Relaxed structures from a DFT study of Si on As's site at the As core of the Frank partial of vacancy type in GaAs (F-43m)

They can include metastable forms and reference structures, such as a clean host or a free molecule. Learned potentials proposed many of the starting structures, and made any amorphous part.

The defect in the dipole's cell (As307Ga308Si, charge +1), relaxed in r2SCAN:
616
Lattice="21.3215 -21.2769 -1.8854 20.0624 21.2769 1.9412 0 0 16.0337" pbc="T T T"
Ga 10.264 -3.654 -0.061
Ga 26.28 -11.036 0.04
As 26.288 -8.581 0.036
As 19.376 -8.496 0.049
Ga 21.698 -7.752 0.046
Ga 28.538 -7.62 0.021
As 33.066 -7.456 0.04
Ga 14.813 -7.39 0.039
Ga 7.857 -6.65 0.038
As 21.708 -5.307 0.041
As 28.513 -5.211 0.028
As 14.85 -4.958 0.025
Ga 24.01 -4.543 0.037
Ga 17.197 -4.337 0.039
As 7.9 -4.182 0.026
Ga 30.556 -3.885 0.041
Ga 3.346 -2.956 0.029
As 24.106 -2.109 0.034
Ga 29.546 -1.7 0.039
Ga 19.576 -1.174 0.049
Ga 26.37 -1.225 0.023
As 3.485 -0.47 0.041
As 19.099 -18.341 0.092
Ga 21.483 -17.576 0.099
As 21.575 -15.113 0.075
Ga 23.929 -14.333 0.07
Ga 16.941 -14.097 0.074
As 23.963 -11.871 0.053
As 16.996 -11.63 0.061
Ga 19.342 -10.946 0.059
Ga 12.428 -10.401 0.069
As 12.444 -7.944 0.074
Ga 35.271 -6.263 0.059
As 35.278 -3.737 0.054
Ga 37.636 -2.852 0.059
As 17.262 -1.918 0.053
As 37.707 -0.355 0.051
Si 12.914 1.653 0.393
Ga 9.428 7.604 1.82
As 13.696 -1.661 1.95
As 14.092 7.676 1.95
As 9.515 10.052 1.889
Ga 11.68 11.336 1.927
Ga 29.685 -10.634 2.048
As 22.838 -8.585 2.049
As 29.761 -8.171 2.048
Ga 25.148 -7.766 2.043
As 8.96 -7.559 2.05
Ga 11.31 -6.956 2.048
As 25.151 -5.315 2.04
As 11.326 -4.467 2.042
Ga 20.61 -4.452 2.047
Ga 27.411 -4.39 2.03
As 31.889 -4.281 2.046
Ga 13.729 -4.07 2.009
As 4.497 -3.833 2.031
Ga 6.885 -3.168 2.028
As 20.693 -2.016 2.049
As 27.73 -1.959 2.033
Ga 23.001 -1.247 2.043
Ga 16.096 -1.083 2.031
As 7.156 -0.649 2.016
As 34.065 -0.308 2.043
Ga 4.794 0.319 2.019
Ga 31.875 0.993 2.031
As 23.002 1.18 2.048
Ga 25.309 1.955 2.036
As 4.935 2.822 2.025
As 32.155 3.477 2.023
Ga 34.539 4.033 2.024
As 25.307 4.362 2.03
Ga 27.651 4.93 2.024
Ga 20.861 5.31 2.043
As 7.334 6.196 1.961
As 34.648 6.521 2.01
As 27.726 7.364 2.008
As 20.854 7.748 2.005
Ga 30.104 7.867 2.008
Ga 23.168 8.484 2.005
Ga 16.347 8.594 1.98
As 30.123 10.325 1.997
As 23.188 10.926 1.988
As 16.307 11.032 1.963
Ga 25.527 11.604 1.991
Ga 18.615 11.871 1.974
As 25.555 14.05 1.977
As 18.635 14.325 1.962
Ga 20.975 15.106 1.97
As 21.039 17.565 1.961
As 22.668 -18.405 2.111
Ga 17.933 -17.488 2.096
As 25.109 -15.143 2.08
As 18.057 -15.009 2.079
Ga 20.416 -14.274 2.08
Ga 27.446 -14.28 2.063
As 20.474 -11.811 2.064
As 27.467 -11.784 2.056
As 13.545 -11.331 2.064
Ga 22.809 -11.042 2.059
Ga 15.895 -10.71 2.065
As 15.92 -8.257 2.057
Ga 18.268 -7.619 2.053
Ga 31.893 -6.791 2.054
As 18.295 -5.182 2.051
Ga 34.054 -2.938 2.053
Ga 38.945 0.456 2.053
As 16.319 1.301 2.09
Ga 18.576 2.098 2.068
Ga 7.321 3.622 2.056
As 18.579 4.526 2.071
Ga 14.009 5.295 2.18
As 11.56 4.845 2.637
As 12.632 1.66 2.991
As 10.825 6.967 3.701
Ga 12.657 -0.642 3.942
Ga 14.955 2.137 3.903
Ga 12.903 8.31 3.937
As 12.891 10.732 3.943
As 12.447 -7.926 4.028
Ga 28.513 -7.586 4.04
As 21.712 -5.309 4.05
As 28.501 -5.188 4.042
As 14.827 -4.894 4.044
Ga 24.013 -4.545 4.045
Ga 30.556 -3.884 4.048
Ga 3.346 -2.959 4.028
As 24.107 -2.111 4.049
As 17.239 -1.898 4.036
Ga 29.546 -1.7 4.022
Ga 19.558 -1.164 4.038
Ga 26.372 -1.23 4.046
As 3.492 -0.474 4.003
Ga 1.153 0.398 3.999
As 30.537 0.497 4.04
Ga 35.357 0.514 4.039
As 26.406 1.151 4.05
As 35.614 3.047 4.033
Ga 3.73 3.658 4.015
As 28.738 4.12 4.047
Ga 31.125 4.482 4.04
As 31.21 6.941 4.018
Ga 33.573 7.485 4.017
As 24.277 7.627 4.01
As 17.439 7.781 4.002
Ga 26.616 8.281 3.992
Ga 19.739 8.589 4.008
As 26.644 10.715 3.989
As 19.748 11.036 3.984
Ga 29.018 11.256 3.998
Ga 15.134 11.781 3.967
Ga 22.076 11.799 3.989
As 15.147 14.254 3.953
As 22.117 14.255 3.976
Ga 24.47 14.97 3.983
Ga 17.465 15.132 3.963
As 17.499 17.6 3.953
Ga 19.866 18.401 3.96
As 19.963 20.878 3.951
As 19.102 -18.343 4.105
Ga 21.487 -17.581 4.116
As 21.574 -15.118 4.089
Ga 23.927 -14.338 4.086
Ga 16.939 -14.103 4.08
As 23.956 -11.875 4.067
As 16.997 -11.636 4.066
Ga 26.268 -11.038 4.059
Ga 19.342 -10.947 4.066
Ga 12.436 -10.384 4.051
As 26.28 -8.58 4.051
As 19.378 -8.497 4.056
Ga 21.7 -7.753 4.053
As 33.074 -7.475 4.058
Ga 14.806 -7.342 4.056
Ga 7.862 -6.624 4.053
Ga 35.273 -6.266 4.069
Ga 17.186 -4.316 4.051
As 7.904 -4.145 4.056
As 35.278 -3.74 4.056
Ga 10.272 -3.608 4.141
Ga 37.635 -2.851 4.068
As 37.706 -0.354 4.056
Ga 8.22 0.119 4.138
As 19.583 1.266 4.099
Ga 21.881 2.022 4.056
As 8.517 2.625 4.061
As 15.178 4.511 4.118
As 21.93 4.455 4.056
Ga 24.235 5.197 4.054
Ga 17.448 5.351 4.058
Ga 10.978 3.108 4.222
As 10.348 -1.166 4.759
Ga 28.62 1.829 4.801
As 7.345 6.149 5.928
Ga 9.569 7.302 5.864
As 9.605 9.855 5.868
Ga 29.715 -10.675 5.982
As 15.918 -8.268 6.046
As 29.773 -8.199 6.017
As 11.404 -4.639 6.047
Ga 27.41 -4.381 6.048
Ga 13.723 -3.938 6.03
As 4.462 -3.848 6.04
As 20.659 -2.023 6.05
As 27.75 -1.954 6.047
As 13.808 -1.466 6.004
Ga 22.973 -1.259 6.048
Ga 16.176 -1.006 6.04
Ga 4.651 0.34 6.034
Ga 31.936 0.871 6.041
Ga 25.234 1.915 6.044
Ga 18.351 2.119 6.05
As 4.944 2.823 6.015
As 32.153 3.412 6.031
Ga 7.362 3.61 6.045
Ga 34.525 4.023 6.035
As 25.349 4.344 6.039
Ga 27.678 5.065 6.031
As 34.646 6.512 6.024
As 13.986 7.509 5.959
As 27.713 7.463 6.016
As 20.857 7.738 6.01
Ga 30.108 7.889 6.016
Ga 16.244 8.511 5.996
Ga 23.171 8.485 6.011
As 30.133 10.343 6.005
As 23.19 10.927 5.995
As 16.279 10.974 5.974
Ga 11.686 11.306 5.954
Ga 25.535 11.592 5.998
Ga 18.59 11.842 5.984
As 25.565 14.047 5.989
As 18.623 14.304 5.97
Ga 20.966 15.096 5.976
As 21.036 17.559 5.965
As 22.691 -18.405 6.124
Ga 17.93 -17.488 6.104
As 25.131 -15.147 6.087
As 18.054 -15.008 6.087
Ga 20.412 -14.274 6.087
Ga 27.485 -14.311 6.07
As 20.471 -11.811 6.072
As 27.485 -11.805 6.05
As 13.534 -11.309 6.068
Ga 22.804 -11.04 6.068
Ga 15.892 -10.717 6.064
As 22.837 -8.583 6.059
Ga 25.144 -7.761 6.053
As 8.973 -7.562 6.054
Ga 18.264 -7.622 6.057
Ga 11.356 -7.075 6.056
Ga 31.892 -6.791 6.054
As 25.152 -5.312 6.051
As 18.287 -5.187 6.051
Ga 20.602 -4.457 6.051
As 31.89 -4.278 6.054
Ga 6.827 -3.164 6.058
Ga 34.07 -2.955 6.061
As 6.908 -0.634 6.077
As 34.126 -0.34 6.052
Ga 38.954 0.453 6.062
As 22.957 1.167 6.053
As 15.992 1.397 6.056
As 18.502 4.542 6.088
Ga 13.888 5.056 6.102
Ga 20.809 5.296 6.054
As 12.119 3.361 6.348
As 10.376 -1.164 7.295
Ga 28.623 1.831 7.273
As 10.747 6.769 7.906
Ga 28.535 -7.618 8.031
Ga 14.806 -7.364 8.037
As 28.512 -5.21 8.041
As 14.831 -4.922 8.009
Ga 17.183 -4.316 8.048
As 7.912 -4.161 8.039
Ga 10.274 -3.602 7.95
Ga 3.347 -2.956 8.047
As 24.105 -2.111 8.047
Ga 26.369 -1.225 8.037
Ga 12.691 -0.555 8.035
Ga 8.321 0.195 7.956
Ga 1.152 0.399 8.039
As 30.537 0.497 8.039
As 26.413 1.154 8.034
As 19.551 1.266 8.021
Ga 21.857 2.019 8.043
As 35.614 3.044 8.04
Ga 3.77 3.655 8.024
As 28.74 4.125 8.016
As 21.92 4.453 8.05
Ga 31.128 4.483 8.02
Ga 24.227 5.194 8.022
As 31.211 6.943 8.018
Ga 33.57 7.5 8.02
As 24.27 7.624 8.02
As 17.44 7.781 7.999
Ga 12.837 8.178 7.97
Ga 26.611 8.278 8.036
Ga 19.738 8.584 8.003
As 12.879 10.643 7.957
As 26.64 10.712 8.013
As 19.746 11.031 7.99
Ga 29.012 11.255 8.007
Ga 15.111 11.75 7.972
Ga 22.072 11.793 7.996
As 15.14 14.236 7.962
As 22.108 14.247 7.983
Ga 24.457 14.959 7.987
Ga 17.46 15.125 7.97
As 17.5 17.597 7.96
Ga 19.873 18.402 7.968
As 19.989 20.88 7.96
As 19.101 -18.342 8.109
Ga 21.487 -17.578 8.115
As 21.575 -15.115 8.091
Ga 23.929 -14.334 8.084
Ga 16.94 -14.097 8.088
As 23.962 -11.873 8.069
As 16.996 -11.63 8.072
Ga 26.279 -11.038 8.053
Ga 19.341 -10.945 8.073
Ga 12.429 -10.394 8.083
As 26.287 -8.582 8.052
As 19.375 -8.495 8.062
As 12.443 -7.936 8.084
Ga 21.697 -7.752 8.06
As 33.072 -7.474 8.062
Ga 7.864 -6.634 8.054
Ga 35.272 -6.27 8.078
As 21.708 -5.308 8.054
Ga 24.009 -4.544 8.052
Ga 30.556 -3.884 8.056
As 35.279 -3.743 8.073
Ga 37.635 -2.854 8.076
As 17.23 -1.895 8.055
Ga 29.546 -1.7 8.055
Ga 19.55 -1.165 8.058
As 3.488 -0.47 8.063
As 37.707 -0.357 8.068
Ga 35.357 0.512 8.064
As 8.573 2.799 8.072
Ga 17.368 5.354 8.096
Ga 14.944 2.126 8.2
Ga 10.748 4.22 8.205
As 15.082 4.529 8.166
As 12.585 1.767 8.899
Ga 9.486 7.532 9.83
As 9.541 9.996 9.907
Ga 29.683 -10.633 10.035
Ga 27.409 -4.387 10.043
Ga 13.728 -4.112 10.028
As 4.498 -3.835 10.048
Ga 6.887 -3.17 10.046
As 20.688 -2.015 10.049
As 27.73 -1.957 10.046
As 13.703 -1.713 10.002
As 7.164 -0.655 10.035
Ga 4.805 0.317 10.04
Ga 31.875 0.992 10.048
As 23 1.179 10.04
Ga 25.307 1.954 10.043
As 4.982 2.818 10.048
As 32.156 3.476 10.039
Ga 34.539 4.032 10.04
As 25.307 4.362 10.042
Ga 27.651 4.931 10.038
As 7.359 6.18 9.978
As 34.648 6.52 10.026
As 27.727 7.365 10.023
As 14.088 7.638 9.983
As 20.842 7.743 10.02
Ga 30.105 7.869 10.023
Ga 23.159 8.482 10.02
Ga 16.334 8.577 10.003
As 30.124 10.328 10.011
As 23.186 10.925 10.004
As 16.304 11.018 9.983
Ga 11.69 11.311 9.951
Ga 25.527 11.608 10.007
Ga 18.61 11.863 9.991
As 25.561 14.057 9.993
As 18.633 14.319 9.978
Ga 20.973 15.103 9.986
As 21.039 17.563 9.977
As 22.676 -18.406 10.124
Ga 17.932 -17.488 10.11
As 25.108 -15.146 10.091
As 18.056 -15.008 10.094
Ga 20.415 -14.274 10.094
Ga 27.444 -14.286 10.064
As 20.472 -11.811 10.078
As 27.467 -11.788 10.064
As 13.544 -11.33 10.076
Ga 22.807 -11.041 10.072
Ga 15.894 -10.708 10.071
As 22.836 -8.584 10.064
As 15.917 -8.256 10.053
As 29.76 -8.17 10.052
Ga 25.145 -7.765 10.056
As 8.956 -7.563 10.064
Ga 18.265 -7.618 10.063
Ga 11.305 -6.961 10.06
Ga 31.891 -6.791 10.063
As 25.15 -5.315 10.054
As 18.291 -5.18 10.052
As 11.319 -4.475 10.051
Ga 20.607 -4.452 10.056
As 31.889 -4.281 10.06
Ga 34.054 -2.939 10.068
Ga 22.998 -1.248 10.052
Ga 16.085 -1.081 10.059
As 34.065 -0.309 10.06
Ga 38.945 0.455 10.07
As 16.263 1.31 10.06
Ga 18.532 2.096 10.058
Ga 7.395 3.612 10.072
As 18.525 4.524 10.073
Ga 20.82 5.306 10.052
Ga 13.961 5.25 10.217
As 11.555 4.709 10.741
As 12.79 1.461 11.438
As 10.833 6.879 11.746
As 12.446 -7.936 12.041
Ga 28.51 -7.584 12.045
Ga 3.346 -2.961 12.044
As 17.257 -1.912 12.041
Ga 29.544 -1.698 12.036
Ga 19.572 -1.171 12.048
As 3.494 -0.476 12.017
Ga 1.154 0.398 12.014
Ga 21.894 2.02 12.048
Ga 15.096 2.096 12.018
As 35.614 3.048 12.049
Ga 3.744 3.654 12.022
As 31.21 6.94 12.033
Ga 33.573 7.485 12.032
As 24.276 7.626 12.022
As 17.435 7.772 12.025
Ga 12.895 8.255 11.97
Ga 26.615 8.279 12.006
Ga 19.735 8.585 12.028
As 12.893 10.69 11.97
As 26.642 10.713 12.004
As 19.745 11.032 12.001
Ga 29.016 11.253 12.013
Ga 15.129 11.764 11.986
Ga 22.074 11.796 12.006
As 15.145 14.241 11.971
As 22.115 14.252 11.992
Ga 24.469 14.968 12
Ga 17.463 15.126 11.98
As 17.498 17.595 11.969
Ga 19.866 18.398 11.977
As 19.963 20.876 11.968
As 19.101 -18.342 12.119
Ga 21.485 -17.58 12.125
As 21.572 -15.117 12.102
Ga 23.925 -14.337 12.096
Ga 16.939 -14.1 12.094
As 23.953 -11.874 12.08
As 16.995 -11.633 12.078
Ga 26.265 -11.036 12.067
Ga 19.341 -10.946 12.081
Ga 12.434 -10.391 12.066
As 26.278 -8.578 12.064
As 19.375 -8.496 12.068
Ga 21.699 -7.753 12.068
As 33.071 -7.47 12.069
Ga 14.813 -7.378 12.067
Ga 7.852 -6.643 12.07
Ga 35.273 -6.266 12.082
As 21.709 -5.307 12.061
As 28.498 -5.186 12.054
As 14.843 -4.944 12.05
Ga 24.012 -4.544 12.06
Ga 17.193 -4.331 12.06
As 7.89 -4.17 12.073
Ga 30.554 -3.882 12.06
As 35.278 -3.739 12.071
Ga 37.635 -2.851 12.083
As 24.106 -2.11 12.06
Ga 26.371 -1.23 12.06
Ga 12.703 -0.848 12.078
As 37.705 -0.355 12.072
As 30.535 0.499 12.056
Ga 35.356 0.515 12.055
As 26.402 1.15 12.061
As 19.603 1.259 12.067
As 8.579 2.594 12.129
As 28.738 4.12 12.061
As 21.924 4.455 12.054
Ga 31.125 4.481 12.055
Ga 24.23 5.196 12.061
Ga 17.434 5.342 12.09
Ga 10.259 -3.662 12.159
Ga 8.234 0.095 12.162
As 15.165 4.482 12.161
Ga 11.081 2.938 12.425
As 10.34 -1.243 12.785
Ga 28.616 1.829 12.816
Ga 9.514 7.346 13.831
As 7.322 6.151 13.938
As 9.585 9.884 13.868
Ga 29.697 -10.652 13.985
As 29.766 -8.18 14.027
Ga 4.652 0.338 14.048
As 4.942 2.821 14.031
As 32.152 3.413 14.048
As 25.347 4.343 14.048
Ga 27.676 5.064 14.044
As 34.645 6.513 14.04
As 13.981 7.461 14.005
As 27.711 7.461 14.031
As 20.867 7.74 14.025
Ga 30.106 7.885 14.031
Ga 16.243 8.494 14.022
Ga 23.178 8.485 14.026
As 30.13 10.338 14.02
As 23.189 10.925 14.011
As 16.275 10.962 13.995
Ga 11.679 11.313 13.958
Ga 25.533 11.585 14.015
Ga 18.587 11.836 14.002
As 25.557 14.038 14.006
As 18.621 14.3 13.987
Ga 20.964 15.093 13.992
As 21.036 17.557 13.981
As 22.679 -18.404 14.135
Ga 17.93 -17.486 14.119
As 25.12 -15.144 14.101
As 18.053 -15.005 14.104
Ga 20.412 -14.272 14.103
Ga 27.469 -14.301 14.083
As 20.471 -11.809 14.089
As 27.476 -11.798 14.062
As 13.534 -11.311 14.086
Ga 22.805 -11.039 14.084
Ga 15.894 -10.725 14.084
As 22.836 -8.581 14.075
As 15.92 -8.279 14.07
Ga 25.145 -7.76 14.069
As 8.968 -7.576 14.071
Ga 18.266 -7.628 14.074
Ga 11.354 -7.101 14.075
Ga 31.888 -6.78 14.063
As 25.15 -5.311 14.067
As 18.292 -5.194 14.066
As 11.409 -4.674 14.067
Ga 20.606 -4.46 14.067
Ga 27.411 -4.384 14.065
As 31.887 -4.269 14.067
Ga 13.755 -4.057 14.061
As 4.461 -3.85 14.057
Ga 6.827 -3.177 14.078
Ga 34.069 -2.951 14.075
As 20.668 -2.025 14.065
As 27.748 -1.955 14.063
As 13.878 -1.625 14.055
Ga 22.981 -1.258 14.063
Ga 16.224 -1.054 14.067
As 6.91 -0.642 14.097
As 34.125 -0.337 14.068
Ga 38.953 0.454 14.077
Ga 31.933 0.872 14.057
As 22.954 1.169 14.061
As 16.175 1.351 14.077
Ga 25.232 1.914 14.056
Ga 18.481 2.109 14.06
Ga 7.357 3.608 14.065
Ga 34.524 4.024 14.051
As 18.538 4.536 14.098
Ga 20.835 5.3 14.064
Ga 14.002 5 14.235
As 12.089 3.368 14.769
As 10.335 -1.235 15.304
Ga 28.617 1.831 15.29
Ga 12.652 -0.656 15.932
As 10.662 6.896 15.891
Ga 8.318 0.197 15.977
Ga 3.75 3.658 16.031
As 28.737 4.125 16.032
Ga 31.125 4.482 16.036
Ga 24.239 5.194 16.038
As 31.209 6.941 16.035
Ga 33.569 7.498 16.038
As 24.274 7.623 16.036
As 17.471 7.804 16.018
Ga 12.828 8.203 15.983
Ga 19.765 8.601 16.02
As 12.867 10.66 15.966
As 26.637 10.707 16.03
As 19.756 11.043 16.007
Ga 29.009 11.246 16.024
Ga 15.108 11.754 15.986
Ga 22.08 11.799 16.012
As 15.138 14.24 15.977
As 22.109 14.251 16
Ga 24.457 14.958 16.004
Ga 17.46 15.126 15.986
As 17.5 17.597 15.976
Ga 19.872 18.402 15.984
As 19.987 20.88 15.974
Ga 1.149 0.4 16.053
As 30.534 0.499 16.056
Ga 35.357 0.513 16.08
As 26.405 1.155 16.053
As 19.595 1.257 16.065
Ga 21.889 2.017 16.073
As 8.547 2.844 16.114
As 35.613 3.046 16.056
As 21.937 4.452 16.065
Ga 17.481 5.388 16.123
Ga 26.613 8.275 16.053
Ga 15.207 2.129 16.174
As 15.231 4.531 16.24
Ga 10.594 4.461 16.36
